Crystal record: ScAgSTe (Pmm2)

ScAgSTe was modelled from ScCuSTe (Pmm2; itself a randomly generated crystal) by replacing Cu by Ag.

Method
VASP relaxed the cell in PBEsol, with PBE PAW potentials (S, Sc_sv, Ag, Te), a 520 eV cutoff, Gaussian smearing of 0.02 eV. That geometry also served for the hybrid r2SCANh (VASP). A copy was also relaxed with the machine-learned potential PET-OMAD-S and r2SCAN (VASP).

Computing times, on virtual CPUs of a shared Intel Xeon server
Method | k-points | One run
PBEsol (VASP) | 8×7×7 | 59 s on 1 CPU
r2SCAN (VASP) | 8×7×7 | 3.1 min on 2 CPUs
r2SCANh (VASP) | 4×4×4 | 2 min on 6 CPUs
PET-OMAD-S | n/a | under 1 s on 1 CPU
One run is the wall time to compute the 4-atom cell from scratch, at fixed geometry with those k-points, plus any analysis of its bands, orbitals and charges, which differs between methods.

Spin-orbit coupling is left out of the properties listed below, though the crystal holds Te. The formation energy's elemental references include the S8 molecule.

Structure
Orthorhombic, Pmm2 (No. 25), with a = 4.180 Å, b = 4.758 Å, c = 4.466 Å
S 1c (1/2, 0, 0.258)
Sc 1d (1/2, 1/2, 0.407)
Ag 1a (0, 0, 0.567)
Te 1b (0, 1/2, 0.875)

Properties
Property | PBEsol | r2SCANh | PET-OMAD-S | r2SCAN
Band gap (eV) | 0.06 | 0.72 | n/a | 0.23
Formation energy (eV/atom) | −0.936 | n/a | −0.940 | −1.064
Volume per atom (Å³) | 22.20 | n/a | 22.20 | 23.46
Bulk modulus (GPa) | 54 | n/a | 53 | n/a
Shear modulus (GPa) | 31 | n/a | 31 | n/a
Debye temperature from elasticity (K) | 271 | n/a | 269 | n/a
Highest TO phonon at Γ (cm⁻¹) | 317 | n/a | 310 | n/a

Stability
At 0 K, PBEsol finds no imaginary vibration at the zone centre.